Relaxed structures from a DFT study of the reaction N-H* + SiH2Cl2 → N-SiH2Cl* + HCl (first ligand exchange) on β-Si3N4(0001) with 6.0 NH2 and 6.0 NH per nm²

They can include metastable forms and reference structures, such as a clean host or a free molecule. Learned potentials proposed many of the starting structures, and made any amorphous part.

A slab (Cl2H47N69Si46), relaxed in r2SCAN+rVV10 with the first 60 atoms held:
164
Lattice="13.1581 0 0 -6.5791 11.3953 0 0 0 25" pbc="T T F"
H 10.907 0.976 6
H 6.859 1.361 6
H 1.971 1.461 6
H 4.328 4.775 6
H 0.28 5.159 6
H 8.55 5.26 6
H -2.251 8.573 6
H 6.859 8.958 6
H 1.971 9.058 6
H 4.546 1.866 6.36
H -0.657 2.727 6.36
H 9.269 3.005 6.359
H -2.033 5.664 6.36
H 5.922 6.525 6.36
H 2.689 6.803 6.359
H 4.546 9.463 6.36
H -0.657 10.323 6.36
H -3.89 10.602 6.359
N 8.772 0 7.197
Si 10.487 0.212 7.197
Si 7.731 1.379 7.197
Si 1.52 2.207 7.197
N -0.203 2.392 7.197
N 4.609 2.426 7.197
N 8.752 2.779 7.197
N 2.193 3.798 7.197
Si 3.908 4.011 7.197
Si 1.152 5.177 7.197
Si 8.099 6.006 7.197
N -1.97 6.225 7.197
N 6.376 6.191 7.197
N 2.173 6.577 7.197
N -4.386 7.597 7.197
Si -2.672 7.809 7.197
Si 7.731 8.975 7.197
Si 1.52 9.804 7.197
N -0.203 9.989 7.197
N 4.609 10.023 7.197
N -4.406 10.375 7.197
N 4.386 0 8.649
N 10.985 1.02 8.649
N 1.97 1.372 8.649
N 6.783 1.406 8.649
Si 5.059 1.591 8.649
Si -1.152 2.42 8.649
Si 9.251 3.586 8.649
N -2.193 3.799 8.649
N 4.406 4.818 8.649
N 0.203 5.205 8.649
N 8.549 5.171 8.649
Si -1.52 5.389 8.649
Si 5.427 6.218 8.649
Si 2.672 7.384 8.649
N 4.386 7.597 8.649
N -2.173 8.617 8.649
N 1.97 8.969 8.649
N 6.782 9.003 8.649
Si 5.059 9.188 8.649
Si -1.152 10.017 8.649
Si -3.908 11.183 8.649
N 8.772 -0.001 10.132
Si 10.493 0.2 10.103
Si 7.739 1.39 10.102
Si 1.505 2.208 10.101
N -0.22 2.391 10.095
N 4.62 2.416 10.093
N 8.76 2.792 10.094
N 2.193 3.799 10.131
Si 3.914 4 10.102
Si 1.158 5.189 10.102
Si 8.085 6.005 10.103
N -1.963 6.211 10.094
N 6.359 6.19 10.097
N 2.182 6.59 10.095
N -4.387 7.596 10.131
Si -2.665 7.796 10.101
Si 7.738 8.987 10.102
Si 1.506 9.805 10.102
N -0.218 9.987 10.092
N 4.617 10.009 10.097
N -4.399 10.388 10.092
Si -1.167 10.006 11.55
Si -3.908 11.202 11.548
N 4.388 0.003 11.635
N 10.988 1.002 11.558
N 1.951 1.376 11.554
N 6.797 1.421 11.557
Si 5.078 1.587 11.552
Si -1.165 2.407 11.556
Si 9.246 3.6 11.558
N 10.964 3.798 11.648
N 4.41 4.802 11.56
N 0.214 5.217 11.556
N 8.53 5.173 11.558
Si -1.506 5.384 11.556
Si 5.417 6.207 11.559
Si 2.667 7.399 11.557
N -2.166 8.598 11.555
N 1.951 8.972 11.558
N 6.798 9.018 11.56
Si 5.078 9.185 11.559
N 4.387 7.597 11.658
N -0.16 2.418 12.937
N 4.557 2.445 12.934
N 8.756 2.72 12.938
N -2.017 6.25 12.938
N 6.423 6.217 12.942
N 2.17 6.517 12.934
N -0.165 10.028 12.93
N 4.563 10.053 12.938
N -4.387 10.324 12.927
Si 10.476 0.23 13.025
Si 7.724 1.361 13.023
Si 1.534 2.203 13.019
Si 3.891 4.016 13.014
Si 1.14 5.155 13.02
Si 8.12 6.007 13.023
Si -2.68 7.824 13.02
Si 7.738 8.969 13.018
Si 1.526 9.808 13.015
N 2.189 3.794 13.181
N -4.385 7.597 13.179
N 2.193 11.389 13.187
H 4.139 1.81 13.614
H 9.509 2.679 13.625
H -0.5 3.092 13.623
H -2.437 5.619 13.621
H 2.909 6.491 13.632
H 6.088 6.884 13.633
H 4.194 9.428 13.649
H -3.634 10.284 13.613
H -0.503 10.707 13.611
N 10.914 1.128 14.432
N 6.722 1.29 14.428
N 2.096 1.372 14.426
N 4.354 4.88 14.449
N 0.145 5.09 14.429
N 8.68 5.177 14.43
N -2.242 8.727 14.426
N 2.002 8.944 14.448
N 6.769 8.953 14.445
H 5.35 5.037 14.546
H 1.565 8.033 14.533
H 1.791 0.418 14.556
H 11.896 1.334 14.555
H 6.051 2.033 14.559
H 8.368 4.224 14.556
H -0.536 5.823 14.564
H 4.476 7.66 14.598
H -1.266 8.944 14.559
H 6.156 9.742 14.594
H 10.511 0.766 15.286
H 7.218 1.088 15.285
H 2.022 1.902 15.283
H 3.998 4.437 15.288
H 0.63 4.866 15.286
H 8.573 5.707 15.285
H -2.673 8.409 15.282
H 7.277 8.727 15.29
H 1.84 9.49 15.286
Si 4.236 7.582 16.029
H 2.976 6.943 16.447
Cl 5.779 6.545 16.936
Cl 4.294 9.471 16.871

A slab (Cl2H47N69Si46), relaxed in r2SCAN+rVV10 with the first 60 atoms held:
164
Lattice="13.1581 0 0 -6.5791 11.3953 0 0 0 25" pbc="T T F"
H 10.907 0.976 6
H 6.859 1.361 6
H 1.971 1.461 6
H 4.328 4.775 6
H 0.28 5.159 6
H 8.55 5.26 6
H -2.251 8.573 6
H 6.859 8.958 6
H 1.971 9.058 6
H 4.546 1.866 6.36
H -0.657 2.727 6.36
H 9.269 3.005 6.359
H -2.033 5.664 6.36
H 5.922 6.525 6.36
H 2.689 6.803 6.359
H 4.546 9.463 6.36
H -0.657 10.323 6.36
H -3.89 10.602 6.359
N 8.772 0 7.197
Si 10.487 0.212 7.197
Si 7.731 1.379 7.197
Si 1.52 2.207 7.197
N -0.203 2.392 7.197
N 4.609 2.426 7.197
N 8.752 2.779 7.197
N 2.193 3.798 7.197
Si 3.908 4.011 7.197
Si 1.152 5.177 7.197
Si 8.099 6.006 7.197
N -1.97 6.225 7.197
N 6.376 6.191 7.197
N 2.173 6.577 7.197
N -4.386 7.597 7.197
Si -2.672 7.809 7.197
Si 7.731 8.975 7.197
Si 1.52 9.804 7.197
N -0.203 9.989 7.197
N 4.609 10.023 7.197
N -4.406 10.375 7.197
N 4.386 0 8.649
N 10.985 1.02 8.649
N 1.97 1.372 8.649
N 6.783 1.406 8.649
Si 5.059 1.591 8.649
Si -1.152 2.42 8.649
Si 9.251 3.586 8.649
N -2.193 3.799 8.649
N 4.406 4.818 8.649
N 0.203 5.205 8.649
N 8.549 5.171 8.649
Si -1.52 5.389 8.649
Si 5.427 6.218 8.649
Si 2.672 7.384 8.649
N 4.386 7.597 8.649
N -2.173 8.617 8.649
N 1.97 8.969 8.649
N 6.782 9.003 8.649
Si 5.059 9.188 8.649
Si -1.152 10.017 8.649
Si -3.908 11.183 8.649
Si 10.492 0.204 10.103
Si 7.737 1.392 10.104
Si 1.505 2.209 10.102
N -0.221 2.391 10.095
N 4.62 2.414 10.095
N 8.76 2.792 10.096
N 2.192 3.8 10.127
Si 3.913 3.999 10.103
Si 1.157 5.187 10.102
Si 8.086 6.006 10.103
N -1.962 6.212 10.094
N 6.361 6.189 10.094
N 2.179 6.591 10.094
N -4.384 7.596 10.128
Si -2.665 7.797 10.102
Si 7.741 8.986 10.101
Si 1.506 9.805 10.098
N -0.218 9.986 10.095
N 4.613 10.01 10.095
N -4.397 10.389 10.093
N 2.191 11.394 10.136
Si 5.084 9.18 11.547
N 4.385 0.004 11.644
N 10.977 1.01 11.558
N 1.954 1.381 11.554
N 6.798 1.419 11.561
Si 5.077 1.59 11.558
Si -1.165 2.41 11.558
Si 9.246 3.603 11.558
N -2.194 3.801 11.649
N 4.408 4.8 11.558
N 0.214 5.222 11.555
N 8.527 5.174 11.558
Si -1.507 5.389 11.558
Si 5.418 6.2 11.556
Si 2.676 7.391 11.552
N 4.39 7.594 11.644
N -2.168 8.6 11.556
N 1.956 8.969 11.561
N 6.8 9.01 11.553
Si -1.171 10.008 11.551
Si -3.914 11.204 11.552
N -0.157 2.418 12.937
N 4.57 2.453 12.942
N 8.756 2.725 12.941
N 6.418 6.213 12.94
N -2.021 6.257 12.937
N 2.176 6.523 12.942
N -0.158 10.04 12.931
N 4.56 10.061 12.911
N -4.41 10.331 12.929
Si 10.486 0.234 13.031
Si 7.722 1.371 13.029
Si 1.538 2.208 13.022
Si 3.901 4.023 13.028
Si 1.139 5.153 13.019
Si 8.113 6.006 13.024
Si -2.692 7.828 13.02
Si 7.727 8.968 13.025
Si 1.534 9.835 12.988
N 8.778 0.001 13.2
N 2.194 3.799 13.172
N 8.764 7.596 13.173
H 4.154 1.822 13.626
H 9.503 2.699 13.635
H -0.496 3.089 13.627
H -2.43 5.625 13.624
H 2.956 6.426 13.597
H 6.046 6.853 13.64
H -3.668 10.303 13.628
H -0.492 10.738 13.597
H 4.541 9.464 13.728
H 1.503 7.909 14.21
N 10.931 1.109 14.443
N 6.728 1.285 14.438
N 2.105 1.386 14.428
N 4.317 4.928 14.43
N 0.139 5.09 14.422
N 8.674 5.184 14.433
N -2.265 8.739 14.421
N 6.749 8.953 14.435
H -0.534 5.834 14.542
N 1.796 8.858 14.485
H 1.791 0.441 14.592
H 11.904 1.338 14.577
H 6.055 2.024 14.581
H 8.35 4.24 14.589
H 5.281 5.144 14.629
H -1.295 8.963 14.571
H 4.058 7.842 14.67
H 6.271 9.791 14.73
H 1.079 9.195 15.127
H 7.056 8.435 15.244
H 10.501 0.789 15.3
H 7.231 1.078 15.29
H 2.081 1.934 15.277
H 3.799 4.728 15.274
H 0.651 4.939 15.281
H 8.634 5.727 15.284
H -2.721 8.458 15.278
Si 3.374 8.455 15.818
H 3.365 9.907 16.094
Cl 1.991 7.268 16.853
Cl 5.034 8.049 17.182

A slab (Cl2H47N69Si46), relaxed in r2SCAN+rVV10 with the first 60 atoms held:
164
Lattice="13.1581 0 0 -6.5791 11.3953 0 0 0 25" pbc="T T F"
H 10.907 0.976 6
H 6.859 1.361 6
H 1.971 1.461 6
H 4.328 4.775 6
H 0.28 5.159 6
H 8.55 5.26 6
H -2.251 8.573 6
H 6.859 8.958 6
H 1.971 9.058 6
H 4.546 1.866 6.36
H -0.657 2.727 6.36
H 9.269 3.005 6.359
H -2.033 5.664 6.36
H 5.922 6.525 6.36
H 2.689 6.803 6.359
H 4.546 9.463 6.36
H -0.657 10.323 6.36
H -3.89 10.602 6.359
N 8.772 0 7.197
Si 10.487 0.212 7.197
Si 7.731 1.379 7.197
Si 1.52 2.207 7.197
N -0.203 2.392 7.197
N 4.609 2.426 7.197
N 8.752 2.779 7.197
N 2.193 3.798 7.197
Si 3.908 4.011 7.197
Si 1.152 5.177 7.197
Si 8.099 6.006 7.197
N -1.97 6.225 7.197
N 6.376 6.191 7.197
N 2.173 6.577 7.197
N -4.386 7.597 7.197
Si -2.672 7.809 7.197
Si 7.731 8.975 7.197
Si 1.52 9.804 7.197
N -0.203 9.989 7.197
N 4.609 10.023 7.197
N -4.406 10.375 7.197
N 4.386 0 8.649
N 10.985 1.02 8.649
N 1.97 1.372 8.649
N 6.783 1.406 8.649
Si 5.059 1.591 8.649
Si -1.152 2.42 8.649
Si 9.251 3.586 8.649
N -2.193 3.799 8.649
N 4.406 4.818 8.649
N 0.203 5.205 8.649
N 8.549 5.171 8.649
Si -1.52 5.389 8.649
Si 5.427 6.218 8.649
Si 2.672 7.384 8.649
N 4.386 7.597 8.649
N -2.173 8.617 8.649
N 1.97 8.969 8.649
N 6.782 9.003 8.649
Si 5.059 9.188 8.649
Si -1.152 10.017 8.649
Si -3.908 11.183 8.649
N 8.772 0 10.13
Si 10.493 0.2 10.102
Si 7.738 1.39 10.101
Si 1.506 2.207 10.102
N -0.218 2.391 10.095
N 4.617 2.413 10.095
N 8.759 2.792 10.094
N 2.193 3.798 10.131
Si 3.914 3.999 10.102
Si 1.159 5.189 10.102
Si 8.084 6.006 10.102
N -1.962 6.212 10.094
N 6.359 6.19 10.095
N 2.18 6.591 10.095
N -4.386 7.597 10.131
Si -2.665 7.797 10.1
Si 7.738 8.987 10.102
Si 1.506 9.805 10.102
N -0.219 9.989 10.095
N 4.617 10.01 10.094
N -4.398 10.389 10.095
N 10.991 1.002 11.556
N 1.953 1.376 11.557
N 6.795 1.419 11.556
Si 5.075 1.587 11.556
Si -1.163 2.407 11.556
Si 9.247 3.602 11.554
N -2.192 3.798 11.646
N 4.41 4.801 11.556
N 0.216 5.217 11.556
N 8.53 5.174 11.556
Si -1.503 5.384 11.554
Si 5.414 6.207 11.556
Si 2.666 7.402 11.557
N 4.385 7.598 11.649
N -2.169 8.6 11.555
N 1.951 8.975 11.556
N 6.795 9.016 11.556
Si 5.075 9.184 11.556
Si -1.162 10.005 11.557
Si -3.911 11.198 11.557
N 4.387 0 11.651
N -0.158 2.418 12.939
N 4.561 2.453 12.938
N 8.757 2.725 12.936
N -2.02 6.247 12.935
N 6.42 6.216 12.938
N 2.171 6.525 12.938
N -0.156 10.015 12.94
N 4.565 10.051 12.938
N -4.403 10.319 12.939
Si 10.477 0.228 13.02
Si 7.726 1.364 13.016
Si 1.537 2.209 13.019
Si 3.896 4.026 13.02
Si 1.143 5.162 13.02
Si 8.114 6.005 13.019
Si -2.686 7.819 13.012
Si 7.722 8.959 13.02
Si 1.54 9.807 13.021
N 8.773 0.001 13.18
N 2.191 3.799 13.184
N 8.769 7.595 13.181
H 4.148 1.821 13.623
H 9.515 2.679 13.617
H -0.499 3.094 13.622
H -2.434 5.614 13.619
H 2.921 6.491 13.626
H 6.08 6.893 13.621
H 4.149 9.415 13.618
H -3.65 10.279 13.625
H -0.497 10.69 13.623
N 10.91 1.127 14.431
N 6.731 1.309 14.432
N 2.097 1.376 14.429
N 4.336 4.926 14.429
N 0.143 5.095 14.43
N 8.676 5.174 14.427
N -2.232 8.711 14.426
N 6.723 8.889 14.428
N 2.104 8.983 14.427
H 6.07 2.066 14.544
H -1.238 8.873 14.525
H 1.774 0.426 14.557
H 11.888 1.33 14.578
H 8.368 4.222 14.56
H 5.316 5.132 14.564
H -0.519 5.846 14.564
H 1.789 8.042 14.607
H 6.056 9.636 14.564
H 10.461 0.813 15.28
H 7.262 1.159 15.279
H 2.006 1.911 15.282
H 3.901 4.608 15.283
H 0.643 4.89 15.284
H 8.61 5.708 15.282
H -2.612 8.316 15.277
H 7.219 8.674 15.282
H 2.158 9.535 15.27
H -0.922 10.618 16.136
Cl -0.04 8.129 17.314
Si -0.261 10.161 17.366
Cl 1.587 11.054 17.482
H -0.992 10.507 18.598

A slab (Cl2H47N69Si46), relaxed in r2SCAN+rVV10 with the first 60 atoms held:
164
Lattice="13.1581 0 0 -6.5791 11.3953 0 0 0 25" pbc="T T F"
H 10.907 0.976 6
H 6.859 1.361 6
H 1.971 1.461 6
H 4.328 4.775 6
H 0.28 5.159 6
H 8.55 5.26 6
H -2.251 8.573 6
H 6.859 8.958 6
H 1.971 9.058 6
H 4.546 1.866 6.36
H -0.657 2.727 6.36
H 9.268 3.005 6.359
H -2.033 5.664 6.36
H 5.922 6.525 6.36
H 2.69 6.803 6.359
H 4.546 9.463 6.36
H -0.657 10.323 6.36
H -3.89 10.602 6.359
N 8.772 0 7.197
Si 10.487 0.212 7.197
Si 7.731 1.378 7.197
Si 1.52 2.207 7.197
N -0.203 2.392 7.197
N 4.609 2.426 7.197
N 8.752 2.779 7.197
N 2.193 3.798 7.197
Si 3.908 4.011 7.197
Si 1.152 5.177 7.197
Si 8.099 6.006 7.197
N -1.97 6.225 7.197
N 6.376 6.19 7.197
N 2.173 6.577 7.197
N -4.386 7.597 7.197
Si -2.672 7.809 7.197
Si 7.731 8.975 7.197
Si 1.52 9.804 7.197
N -0.203 9.989 7.197
N 4.609 10.023 7.197
N -4.406 10.375 7.197
N 4.386 0 8.649
N 10.985 1.02 8.649
N 1.97 1.372 8.649
N 6.782 1.406 8.649
Si 5.059 1.591 8.649
Si -1.152 2.42 8.649
Si 9.251 3.586 8.649
N -2.193 3.798 8.649
N 4.406 4.818 8.649
N 0.203 5.205 8.649
N 8.549 5.171 8.649
Si -1.52 5.39 8.649
Si 5.427 6.218 8.649
Si 2.672 7.384 8.649
N 4.386 7.597 8.649
N -2.173 8.617 8.649
N 1.97 8.969 8.649
N 6.782 9.003 8.649
Si 5.059 9.188 8.649
Si -1.152 10.017 8.649
Si -3.908 11.183 8.649
N 8.772 0 10.13
Si 10.493 0.201 10.102
Si 7.739 1.391 10.101
Si 1.505 2.208 10.102
N -0.219 2.393 10.095
N 4.617 2.414 10.092
N 8.76 2.793 10.095
N 2.192 3.799 10.131
Si 3.913 3.999 10.103
Si 1.158 5.189 10.103
Si 8.085 6.007 10.103
N -1.962 6.211 10.095
N 6.359 6.191 10.097
N 2.181 6.591 10.097
N -4.387 7.597 10.131
Si -2.666 7.797 10.102
Si 7.738 8.987 10.102
Si 1.507 9.805 10.102
N -0.218 9.985 10.094
N 4.616 10.009 10.096
N -4.401 10.389 10.093
Si 5.076 1.582 11.549
N 10.989 1.005 11.556
N 1.95 1.376 11.555
N 6.796 1.42 11.554
Si -1.163 2.41 11.557
Si 9.246 3.604 11.557
N -2.193 3.8 11.649
N 4.41 4.798 11.56
N 0.215 5.219 11.558
N 8.532 5.178 11.558
Si -1.505 5.387 11.558
Si 5.415 6.203 11.56
Si 2.666 7.399 11.56
N -2.169 8.597 11.557
N 1.954 8.974 11.56
N 6.794 9.018 11.558
Si 5.074 9.185 11.557
Si -1.165 10.002 11.553
Si -3.909 11.201 11.55
N -2.192 11.392 11.636
N 4.386 7.596 11.659
N -0.158 2.42 12.939
N 4.557 2.437 12.927
N 8.751 2.729 12.938
N 6.425 6.214 12.939
N -2.022 6.251 12.939
N 2.171 6.523 12.942
N -0.161 10.023 12.934
N 4.56 10.057 12.934
N -4.393 10.323 12.93
Si 10.474 0.235 13.021
Si 7.72 1.369 13.02
Si 1.537 2.207 13.02
Si 3.898 4.008 13.018
Si 1.141 5.158 13.023
Si 8.119 6.006 13.025
Si -2.684 7.825 13.023
Si 7.73 8.968 13.015
Si 1.532 9.816 13.015
N 8.77 0.006 13.181
N 2.193 3.797 13.179
N 8.767 7.6 13.187
H 4.147 1.805 13.614
H 9.503 2.691 13.625
H -0.494 3.097 13.623
H -2.433 5.619 13.626
H 2.914 6.484 13.636
H 4.173 9.43 13.635
H -3.637 10.278 13.613
H -0.503 10.701 13.615
H 6.067 6.844 13.651
N 10.914 1.128 14.43
N 6.72 1.296 14.427
N 2.1 1.378 14.426
N 4.367 4.854 14.447
N 0.144 5.088 14.431
N 8.679 5.179 14.434
N -2.245 8.727 14.429
N 6.745 8.987 14.449
N 2.049 8.985 14.451
H 6.182 9.824 14.542
H 1.798 0.425 14.564
H 11.889 1.35 14.569
H 6.049 2.038 14.563
H 8.361 4.23 14.566
H 5.357 4.988 14.601
H -0.524 5.835 14.559
H 4.395 7.486 14.599
H 1.682 8.047 14.556
H -1.266 8.932 14.565
H 10.471 0.826 15.286
H 7.216 1.088 15.283
H 2.045 1.912 15.282
H 3.913 4.531 15.29
H 0.656 4.912 15.285
H 8.576 5.716 15.285
H -2.674 8.4 15.284
H 7.3 8.843 15.285
H 1.852 9.522 15.288
Si 4.449 7.734 16.03
H 4.527 9.145 16.447
Cl 6.055 6.739 16.872
Cl 2.779 6.919 16.939

A slab (ClH46N69Si46), relaxed in r2SCAN+rVV10 with the first 60 atoms held:
162
Lattice="13.1581 0 0 -6.5791 11.3953 0 0 0 25" pbc="T T F"
H 10.907 0.976 6
H 6.859 1.361 6
H 1.971 1.461 6
H 4.328 4.775 6
H 0.28 5.159 6
H 8.55 5.26 6
H -2.251 8.573 6
H 6.859 8.958 6
H 1.971 9.058 6
H 4.546 1.866 6.36
H -0.657 2.727 6.36
H 9.269 3.005 6.359
H -2.033 5.664 6.36
H 5.922 6.525 6.36
H 2.689 6.803 6.359
H 4.546 9.463 6.36
H -0.657 10.323 6.36
H -3.89 10.602 6.359
N 8.772 0 7.197
Si 10.487 0.212 7.197
Si 7.731 1.379 7.197
Si 1.52 2.207 7.197
N -0.203 2.392 7.197
N 4.609 2.426 7.197
N 8.752 2.779 7.197
N 2.193 3.798 7.197
Si 3.908 4.011 7.197
Si 1.152 5.177 7.197
Si 8.099 6.006 7.197
N -1.97 6.225 7.197
N 6.376 6.191 7.197
N 2.173 6.577 7.197
N -4.386 7.597 7.197
Si -2.672 7.809 7.197
Si 7.731 8.975 7.197
Si 1.52 9.804 7.197
N -0.203 9.989 7.197
N 4.609 10.023 7.197
N -4.406 10.375 7.197
N 4.386 0 8.649
N 10.985 1.02 8.649
N 1.97 1.372 8.649
N 6.783 1.406 8.649
Si 5.059 1.591 8.649
Si -1.152 2.42 8.649
Si 9.251 3.586 8.649
N -2.193 3.799 8.649
N 4.406 4.818 8.649
N 0.203 5.205 8.649
N 8.549 5.171 8.649
Si -1.52 5.389 8.649
Si 5.427 6.218 8.649
Si 2.672 7.384 8.649
N 4.386 7.597 8.649
N -2.173 8.617 8.649
N 1.97 8.969 8.649
N 6.782 9.003 8.649
Si 5.059 9.188 8.649
Si -1.152 10.017 8.649
Si -3.908 11.183 8.649
Si 10.492 0.201 10.103
Si 7.738 1.391 10.103
Si 1.505 2.208 10.102
N -0.22 2.392 10.095
N 4.618 2.414 10.094
N 8.761 2.791 10.094
N 2.193 3.799 10.131
Si 3.914 3.999 10.101
Si 1.159 5.189 10.102
Si 8.086 6.006 10.102
N -1.961 6.212 10.094
N 6.361 6.19 10.094
N 2.182 6.591 10.095
N -4.385 7.597 10.13
Si -2.665 7.797 10.102
Si 7.739 8.987 10.102
Si 1.504 9.803 10.102
N -0.219 9.988 10.093
N 4.616 10.009 10.096
N -4.4 10.39 10.094
N 2.192 11.393 10.135
N 4.382 0.003 11.642
N 10.987 1.002 11.558
N 1.951 1.378 11.556
N 6.796 1.421 11.558
Si 5.076 1.587 11.555
Si -1.164 2.408 11.556
Si 9.247 3.601 11.556
N -2.192 3.799 11.647
N 4.411 4.801 11.556
N 0.217 5.226 11.558
N 8.532 5.174 11.555
Si -1.505 5.387 11.557
Si 5.42 6.205 11.556
Si 2.673 7.399 11.553
N 4.39 7.597 11.65
N -2.168 8.6 11.555
N 1.945 8.968 11.562
N 6.797 9.016 11.556
Si 5.079 9.185 11.556
Si -1.169 10.009 11.551
Si -3.915 11.201 11.555
N -0.156 2.426 12.935
N 4.564 2.45 12.938
N 8.756 2.724 12.937
N 6.424 6.217 12.937
N -2.017 6.253 12.937
N 2.198 6.513 12.945
N -0.164 10.037 12.928
N 4.56 10.054 12.934
N -4.407 10.325 12.937
Si 10.477 0.234 13.028
Si 7.72 1.369 13.026
Si 1.537 2.208 13.02
Si 3.9 4.02 13.017
Si 1.145 5.157 13.02
Si 8.12 6.007 13.02
Si -2.681 7.826 13.02
Si 7.725 8.961 13.022
Si 1.525 9.821 13.013
N 8.771 0 13.198
N 2.196 3.798 13.182
N -4.385 7.598 13.181
H 4.153 1.817 13.623
H 9.509 2.681 13.624
H -0.5 3.094 13.623
H -2.432 5.621 13.621
H 2.997 6.386 13.571
H 6.087 6.9 13.616
H -3.654 10.288 13.624
H -0.508 10.709 13.614
H 4.256 9.425 13.67
H 1.868 7.904 14.238
N 10.919 1.142 14.426
N 6.719 1.302 14.428
N 2.097 1.379 14.428
N 4.333 4.937 14.418
N 0.146 5.101 14.426
N 8.682 5.177 14.426
N -2.236 8.729 14.424
N 1.948 8.908 14.426
N 6.729 8.884 14.428
H 11.902 1.342 14.542
H 1.778 0.431 14.57
H 6.06 2.052 14.576
H 8.374 4.226 14.568
H 5.311 5.15 14.555
H -0.523 5.847 14.554
H -1.256 8.929 14.56
H 6.087 9.637 14.624
H 10.525 0.784 15.286
H 7.198 1.047 15.28
H 2.04 1.918 15.281
H 3.895 4.633 15.276
H 0.637 4.895 15.285
H 8.64 5.713 15.281
H -2.673 8.421 15.281
H 7.197 8.582 15.27
Si 2.092 9.372 16.039
H 1.438 10.669 16.314
Cl 4.066 9.663 16.656
H 1.581 8.313 16.937

A slab (ClH46N69Si46), relaxed in r2SCAN+rVV10 with the first 60 atoms held:
162
Lattice="13.1581 0 0 -6.5791 11.3953 0 0 0 25" pbc="T T F"
H 10.907 0.976 6
H 6.859 1.361 6
H 1.971 1.461 6
H 4.328 4.775 6
H 0.28 5.159 6
H 8.55 5.26 6
H -2.251 8.573 6
H 6.859 8.958 6
H 1.971 9.058 6
H 4.546 1.866 6.36
H -0.657 2.727 6.36
H 9.269 3.005 6.359
H -2.033 5.664 6.36
H 5.922 6.525 6.36
H 2.689 6.803 6.359
H 4.546 9.463 6.36
H -0.657 10.323 6.36
H -3.89 10.602 6.359
N 8.772 0 7.197
Si 10.487 0.212 7.197
Si 7.731 1.379 7.197
Si 1.52 2.207 7.197
N -0.203 2.392 7.197
N 4.609 2.426 7.197
N 8.752 2.779 7.197
N 2.193 3.798 7.197
Si 3.908 4.011 7.197
Si 1.152 5.177 7.197
Si 8.099 6.006 7.197
N -1.97 6.225 7.197
N 6.376 6.191 7.197
N 2.173 6.577 7.197
N -4.386 7.597 7.197
Si -2.672 7.809 7.197
Si 7.731 8.975 7.197
Si 1.52 9.804 7.197
N -0.203 9.989 7.197
N 4.609 10.023 7.197
N -4.406 10.375 7.197
N 4.386 0 8.649
N 10.985 1.02 8.649
N 1.97 1.372 8.649
N 6.783 1.406 8.649
Si 5.059 1.591 8.649
Si -1.152 2.42 8.649
Si 9.251 3.586 8.649
N -2.193 3.799 8.649
N 4.406 4.818 8.649
N 0.203 5.205 8.649
N 8.549 5.171 8.649
Si -1.52 5.389 8.649
Si 5.427 6.218 8.649
Si 2.672 7.384 8.649
N 4.386 7.597 8.649
N -2.173 8.617 8.649
N 1.97 8.969 8.649
N 6.782 9.003 8.649
Si 5.059 9.188 8.649
Si -1.152 10.017 8.649
Si -3.908 11.183 8.649
Si 10.492 0.201 10.103
Si 7.738 1.391 10.104
Si 1.505 2.207 10.102
N -0.22 2.391 10.095
N 4.619 2.413 10.095
N 8.761 2.792 10.094
N 2.193 3.799 10.131
Si 3.914 3.998 10.101
Si 1.158 5.188 10.102
Si 8.086 6.007 10.102
N -1.962 6.212 10.094
N 6.361 6.191 10.094
N 2.182 6.59 10.094
N -4.386 7.597 10.131
Si -2.665 7.798 10.103
Si 7.739 8.987 10.102
Si 1.504 9.804 10.101
N -0.219 9.988 10.095
N 4.616 10.01 10.095
N -4.399 10.389 10.094
N 2.192 11.394 10.135
N 4.385 0.001 11.646
N 10.988 1.002 11.557
N 1.951 1.376 11.556
N 6.797 1.42 11.558
Si 5.078 1.586 11.557
Si -1.164 2.409 11.557
Si 9.246 3.602 11.556
N -2.193 3.799 11.648
N 4.41 4.803 11.555
N 0.216 5.224 11.557
N 8.531 5.175 11.556
Si -1.506 5.387 11.557
Si 5.419 6.206 11.555
Si 2.672 7.398 11.552
N -2.169 8.6 11.557
N 1.949 8.969 11.558
N 6.795 9.017 11.556
Si 5.077 9.186 11.554
Si -1.167 10.006 11.555
Si -3.913 11.2 11.556
N 4.389 7.598 11.65
N -0.155 2.424 12.935
N 4.562 2.452 12.936
N 8.753 2.725 12.936
N 6.423 6.219 12.937
N -2.018 6.253 12.938
N 2.194 6.512 12.941
N -0.161 10.025 12.934
N 4.559 10.055 12.934
N -4.405 10.323 12.937
Si 10.475 0.235 13.026
Si 7.717 1.369 13.031
Si 1.538 2.208 13.021
Si 3.899 4.021 13.016
Si 1.143 5.156 13.019
Si 8.119 6.007 13.021
Si -2.68 7.827 13.025
Si 7.725 8.96 13.019
Si 1.529 9.82 13.009
N 8.769 0.001 13.2
N 2.194 3.798 13.182
N -4.387 7.597 13.183
H 4.155 1.819 13.623
H 9.502 2.692 13.626
H -0.498 3.096 13.621
H -2.43 5.62 13.623
H 2.988 6.395 13.576
H 6.082 6.894 13.62
H 4.209 9.416 13.642
H -3.647 10.274 13.618
H -0.509 10.689 13.625
H 1.836 7.906 14.231
N 10.921 1.14 14.423
N 6.718 1.305 14.426
N 2.1 1.378 14.426
N 4.335 4.935 14.419
N 0.146 5.102 14.426
N 8.678 5.175 14.427
N -2.249 8.731 14.428
N 1.995 8.903 14.408
N 6.721 8.898 14.429
H 1.799 0.424 14.56
H 11.898 1.351 14.56
H 6.046 2.037 14.591
H 8.361 4.228 14.573
H 5.315 5.138 14.554
H -0.524 5.847 14.555
H -1.278 8.949 14.596
H 6.099 9.679 14.582
H 10.474 0.849 15.281
H 7.121 0.947 15.279
H 2.045 1.909 15.284
H 3.901 4.621 15.276
H 0.638 4.897 15.284
H 8.64 5.714 15.281
H -2.706 8.443 15.282
H 7.221 8.665 15.276
Si 2.11 9.349 16.029
H 3.036 10.483 16.237
H 2.512 8.182 16.844
Cl 0.309 10.012 16.852
